Relaxed crystal structures

TlSnI3 (Cmcm), relaxed in r2SCAN:
{"group": "Cmcm", "cell": {"a": 4.601, "b": 15.06, "c": 11.817}, "sites": [["Tl", "4c", 0, 0.2509, 0.25], ["Sn", "4a", 0, 0, 0], ["I", "4c", 0, 0.9249, 0.25], ["I", "8f", 0, 0.3596, 0.5569]]}

TlGeI3 (R3m), relaxed in r2SCAN:
{"group": "R3m", "cell": {"a": 8.254, "c": 11.267}, "sites": [["Tl", "3a", 0, 0, 0.97], ["Ge", "3a", 0, 0, 0.5397], ["I", "9b", 0.1657, 0.8343, 0.4166]]}

TlGeI3 (R3c), relaxed in r2SCAN:
{"group": "R3c", "cell": {"a": 8.166, "c": 22.301}, "sites": [["Tl", "6a", 0, 0, 0.216], ["Ge", "6a", 0, 0, 0.9981], ["I", "18b", 0.4202, 0.0072, 0.2702]]}

InSnI3 (Cmcm), relaxed in r2SCAN:
{"group": "Cmcm", "cell": {"a": 4.595, "b": 14.956, "c": 11.784}, "sites": [["In", "4c", 0, 0.251, 0.25], ["Sn", "4a", 0, 0, 0], ["I", "4c", 0, 0.9217, 0.25], ["I", "8f", 0, 0.3594, 0.5593]]}

TlSnI3 (R3c), relaxed in r2SCAN:
{"group": "R3c", "cell": {"a": 8.525, "c": 21.743}, "sites": [["Tl", "6a", 0, 0, 0.216], ["Sn", "6a", 0, 0, 0.0178], ["I", "18b", 0.3887, -0.0155, 0.2665]]}

InSnI3 (R3c), relaxed in r2SCAN:
{"group": "R3c", "cell": {"a": 8.544, "c": 21.662}, "sites": [["In", "6a", 0, 0, 0.215], ["Sn", "6a", 0, 0, 0.0203], ["I", "18b", 0.386, -0.02, 0.2697]]}

TlSnI3 (Imma), relaxed in r2SCAN:
{"group": "Imma", "cell": {"a": 8.713, "b": 11.904, "c": 8.544}, "sites": [["Tl", "4e", 0, 0.25, 0.5419], ["Sn", "4a", 0, 0, 0], ["I", "4e", 0, 0.25, 0.1241], ["I", "8g", 0.25, 0.9348, 0.25]]}

TlSiI3 (R3c), relaxed in r2SCAN:
{"group": "R3c", "cell": {"a": 8.071, "c": 22.389}, "sites": [["Tl", "6a", 0, 0, 0.216], ["Si", "6a", 0, 0, 0.9952], ["I", "18b", 0.4366, 0.0118, 0.2694]]}
